Relaxed structures: Fm-3m Ir(110) on Pnma YAlO3(001)

4 cells of Ir(110) on 1 of YAlO3(001), with [1-10] along [100]; the film is strained by −2.1% and −4.0% in the plane and +2.5% along its normal. The learned potential PET-MAD placed the film on the substrate, for up to three pairs of terminations. DFT then relaxed up to 6 Å on each side of the interface, with the rest of the substrate held and the rest of the film rigid, and the same atoms of each slab alone.

The interface (Al14Ir36O42Y14), relaxed in r2SCAN+rVV10:
106
Lattice="5.3082 0 0 0 7.3587 0 0 0 43.2" pbc="T T F"
O 1.717 0.129 6.538
O 1.718 3.551 6.536
O 0.017 5.519 7.077
Y 2.428 5.521 7.343
Y 2.765 1.843 7.373
Al 0.158 3.725 7.5
Al 0.158 7.313 7.501
O 5.098 1.84 7.57
O 3.788 3.954 8.462
O 3.788 7.083 8.464
O 1.081 3.957 9.053
O 1.083 7.078 9.052
O 2.512 1.839 9.585
Y 5.016 5.519 9.931
Al 2.664 0.001 10.017
Al 2.664 3.677 10.017
Y 0.253 1.84 10.071
O 2.791 5.518 10.443
O 4.205 0.337 11.089
O 4.205 3.342 11.089
O 1.565 0.328 11.56
O 1.565 3.351 11.559
O 0.111 5.519 12.174
Y 2.93 1.84 12.543
Al 0 0 12.604
Al 0 3.679 12.604
Y 2.378 5.519 12.665
O 5.197 1.84 13.033
O 3.752 4.001 13.67
O 3.752 7.037 13.67
O 1.098 4.001 14.122
O 1.098 7.037 14.122
O 2.543 1.84 14.758
Y 5.032 5.519 15.127
Al 2.654 0 15.188
Y 0.276 1.84 15.249
Al 2.654 3.679 15.188
O 2.765 5.519 15.617
O 4.21 0.322 16.254
O 4.21 3.357 16.254
O 1.556 0.322 16.706
O 1.556 3.357 16.706
O 0.111 5.519 17.343
Y 2.93 1.84 17.711
Al 0 0 17.772
Al 0 3.679 17.772
Y 2.378 5.519 17.833
O 5.197 1.84 18.201
O 3.742 4.008 18.817
O 3.742 7.03 18.817
O 1.106 3.993 19.305
O 1.106 7.045 19.305
O 2.537 1.839 19.943
Y 5.023 5.519 20.278
Al 2.671 0.009 20.368
Y 0.286 1.839 20.415
Al 2.671 3.67 20.368
O 2.752 5.519 20.803
O 4.274 0.241 21.307
O 4.274 3.438 21.307
O 1.596 0.305 21.963
O 1.596 3.372 21.963
O 0.175 5.518 22.606
Al 5.246 0.041 22.842
Al 5.245 3.637 22.841
Y 2.376 5.517 22.999
Y 2.766 1.839 23.221
O 5.183 1.839 23.237
O 3.682 3.888 23.778
O 3.682 7.148 23.776
Ir 0.968 3.68 25.696
Ir 0.969 7.326 25.696
Ir 3.621 3.659 25.76
Ir 3.622 7.345 25.759
Ir 2.259 1.823 27.017
Ir 2.26 5.503 27.038
Ir 4.963 1.824 27.066
Ir 4.959 5.503 27.091
Ir 3.606 3.662 28.425
Ir 3.607 7.344 28.425
Ir 0.953 3.659 28.494
Ir 0.954 7.345 28.494
Ir 2.293 1.823 29.853
Ir 4.924 1.823 29.856
Ir 2.292 5.502 29.852
Ir 4.924 5.503 29.851
Ir 0.953 3.663 31.254
Ir 3.607 3.663 31.254
Ir 0.953 7.342 31.254
Ir 3.607 7.342 31.254
Ir 2.28 1.823 32.598
Ir 4.934 1.823 32.598
Ir 2.28 5.503 32.598
Ir 4.934 5.503 32.598
Ir 0.953 3.663 34.003
Ir 3.607 3.663 34.003
Ir 0.953 7.342 34.003
Ir 3.607 7.342 34.003
Ir 2.283 1.823 35.423
Ir 4.937 1.823 35.423
Ir 2.283 5.502 35.423
Ir 4.937 5.502 35.423
Ir 0.957 3.662 36.687
Ir 3.611 3.662 36.687
Ir 0.957 7.341 36.687
Ir 3.611 7.341 36.687

The strained slab of Fm-3m Ir(110) alone (Ir36), relaxed in r2SCAN+rVV10:
36
Lattice="5.3082 0 0 0 7.3587 0 0 0 24" pbc="T T F"
Ir 0.903 3.668 6.553
Ir 3.557 3.668 6.553
Ir 0.903 7.348 6.553
Ir 3.557 7.348 6.553
Ir 2.23 1.829 7.83
Ir 4.884 1.829 7.83
Ir 2.23 5.508 7.83
Ir 4.884 5.508 7.83
Ir 0.902 3.669 9.256
Ir 3.556 3.669 9.256
Ir 0.902 7.348 9.256
Ir 3.556 7.348 9.256
Ir 2.228 1.829 10.635
Ir 4.882 1.829 10.635
Ir 2.228 5.508 10.635
Ir 4.882 5.508 10.635
Ir 0.9 3.669 12.01
Ir 3.554 3.669 12.01
Ir 0.9 7.348 12.01
Ir 3.554 7.348 12.01
Ir 2.228 1.829 13.355
Ir 4.882 1.829 13.355
Ir 2.228 5.508 13.355
Ir 4.882 5.508 13.355
Ir 0.901 3.668 14.76
Ir 3.555 3.668 14.76
Ir 0.901 7.348 14.76
Ir 3.555 7.348 14.76
Ir 2.23 1.829 16.18
Ir 4.885 1.829 16.18
Ir 2.23 5.508 16.18
Ir 4.885 5.508 16.18
Ir 0.905 3.668 17.444
Ir 3.559 3.668 17.444
Ir 0.905 7.347 17.444
Ir 3.559 7.347 17.444

The interface (Al14Ir36O42Y14), relaxed in r2SCAN+rVV10:
106
Lattice="5.3082 0 0 0 7.3587 0 0 0 44.8" pbc="T T F"
O 3.392 0.106 7.242
O 1.704 3.605 7.33
O 0.145 5.619 7.843
Y 2.761 1.975 8.228
Y 2.457 5.644 8.17
Al 0.192 3.791 8.314
Al 4.95 7.308 8.271
O 5.194 1.831 8.436
O 3.8 3.99 9.2
O 3.868 6.945 9.625
O 1.193 7.127 9.656
O 1.087 3.94 9.896
O 2.57 1.857 10.456
Y 5.096 5.529 10.832
Y 0.251 1.824 10.884
Al 2.662 3.687 10.898
Al 2.661 7.352 10.903
O 2.75 5.495 11.345
O 4.232 3.365 11.924
O 4.185 0.361 12.023
O 1.52 0.319 12.368
O 1.568 3.343 12.432
O 0.111 5.519 13.05
Y 2.93 1.84 13.418
Al 0 0 13.479
Al 0 3.679 13.479
Y 2.378 5.519 13.54
O 5.197 1.84 13.908
O 3.752 4.001 14.545
O 3.752 7.037 14.545
O 1.098 4.001 14.997
O 1.098 7.037 14.997
O 2.543 1.84 15.634
Y 5.032 5.519 16.002
Al 2.654 0 16.063
Y 0.276 1.84 16.124
Al 2.654 3.679 16.063
O 2.765 5.519 16.492
O 4.21 0.322 17.129
O 4.21 3.357 17.129
O 1.556 0.322 17.581
O 1.556 3.357 17.581
O 0.111 5.519 18.218
Al 0 0 18.647
Y 2.93 1.84 18.586
Al 0 3.679 18.647
Y 2.378 5.519 18.708
O 5.197 1.84 19.076
O 3.745 4.008 19.696
O 3.745 7.03 19.696
O 1.111 3.997 20.178
O 1.111 7.041 20.178
O 2.53 1.84 20.818
Y 5.03 5.519 21.161
Al 2.675 0.015 21.255
Y 0.284 1.839 21.269
Al 2.675 3.664 21.255
O 2.762 5.519 21.693
O 4.286 0.25 22.176
O 4.286 3.429 22.175
O 1.577 0.268 22.834
O 1.577 3.411 22.834
O 0.12 5.519 23.536
Al 5.191 0.053 23.72
Al 5.19 3.625 23.719
Y 2.353 5.518 23.879
O 0.084 1.84 24.2
Y 2.423 1.839 24.261
O 3.62 7.24 24.65
O 3.62 3.796 24.65
Ir 0.924 3.721 26.598
Ir 3.582 3.703 26.648
Ir 0.925 7.303 26.598
Ir 3.583 7.32 26.648
Ir 2.219 1.832 27.872
Ir 4.918 1.833 27.951
Ir 2.22 5.512 27.961
Ir 4.912 5.512 28.013
Ir 3.562 0.006 29.323
Ir 3.562 3.658 29.323
Ir 0.912 0.006 29.387
Ir 0.912 3.658 29.387
Ir 2.249 5.512 30.747
Ir 4.883 5.512 30.745
Ir 2.25 1.832 30.76
Ir 4.883 1.832 30.76
Ir 0.91 3.672 32.152
Ir 3.565 3.672 32.152
Ir 0.91 7.351 32.152
Ir 3.565 7.351 32.152
Ir 2.238 1.832 33.496
Ir 4.892 1.832 33.496
Ir 2.238 5.512 33.496
Ir 4.892 5.512 33.496
Ir 0.911 3.672 34.901
Ir 3.565 3.672 34.901
Ir 0.911 7.351 34.901
Ir 3.565 7.351 34.901
Ir 2.241 1.832 36.321
Ir 4.895 1.832 36.321
Ir 2.241 5.511 36.321
Ir 4.895 5.511 36.321
Ir 0.915 3.671 37.585
Ir 3.569 3.671 37.585
Ir 0.915 7.35 37.585
Ir 3.569 7.35 37.585
